Relaxed structures from a DFT study of the gas-phase protolysis Cu(Me-amd) + CH3OH → Cu(CH3O) + HMe-amd; HMe-amd: N,N'-dimethylacetamidine, Me-amd: N,N'-dimethylacetamidinate

They can include metastable forms and fragments. Learned potentials proposed many of the starting structures.

A free molecule (4 C, 10 H and 2 N atoms, singlet), relaxed in ωB97X-D3(BJ):
16
pbc="F F F"
C -1.27 0.536 -1.685
H -1.066 1.023 -2.65
H -2.016 1.156 -1.153
H -1.748 -0.438 -1.902
N -0.029 0.396 -0.947
C -0.071 -0.145 0.208
C -1.323 -0.637 0.901
H -1.11 -1.057 1.895
H -1.807 -1.418 0.295
H -2.046 0.185 1.013
N 1.101 -0.349 0.902
H 1.021 -0.503 1.891
C 2.344 0.208 0.409
H 2.571 -0.204 -0.584
H 2.294 1.306 0.304
H 3.154 -0.059 1.103

The products' complex (5 C, 1 Cu, 13 H, 2 N and 1 O atoms, singlet), relaxed in ωB97X-D3(BJ):
22
pbc="F F F"
Cu 0.564 -0.139 1.173
C 0.671 2.095 -0.533
H 1.609 1.548 -0.353
H 0.915 3.092 -0.926
H 0.157 2.214 0.434
N -0.167 1.421 -1.51
C -0.679 0.173 -1.402
C -1.519 -0.278 -2.572
H -2.537 -0.527 -2.238
H -1.089 -1.183 -3.025
H -1.588 0.498 -3.346
N -0.463 -0.577 -0.369
C -1.065 -1.912 -0.352
H -2.167 -1.866 -0.389
H -0.782 -2.419 0.578
H -0.715 -2.533 -1.194
C 1.849 -0.325 3.689
H 2.406 -1.264 3.468
H 0.943 -0.627 4.261
H 2.484 0.253 4.395
O 1.567 0.434 2.559
H -0.392 1.923 -2.349

The products' complex (5 C, 1 Cu, 13 H, 2 N and 1 O atoms, singlet), relaxed in ωB97X-D3(BJ):
22
pbc="F F F"
Cu 1.417 -1.026 0.098
C -0.839 -1.188 1.918
H -0.21 -2.06 2.132
H -1.846 -1.554 1.653
H -0.919 -0.595 2.845
N -0.231 -0.424 0.832
C -0.825 0.65 0.408
C -2.121 1.137 0.999
H -2.898 0.368 0.873
H -2.474 2.066 0.541
H -1.999 1.303 2.079
N -0.264 1.357 -0.599
C -0.774 2.574 -1.2
H -0.072 2.881 -1.986
H -1.76 2.426 -1.67
H -0.844 3.4 -0.473
C 3.205 -2.477 -1.515
H 2.915 -3.48 -1.131
H 2.641 -2.331 -2.464
H 4.277 -2.55 -1.798
O 3.021 -1.451 -0.591
H 0.603 0.974 -0.953
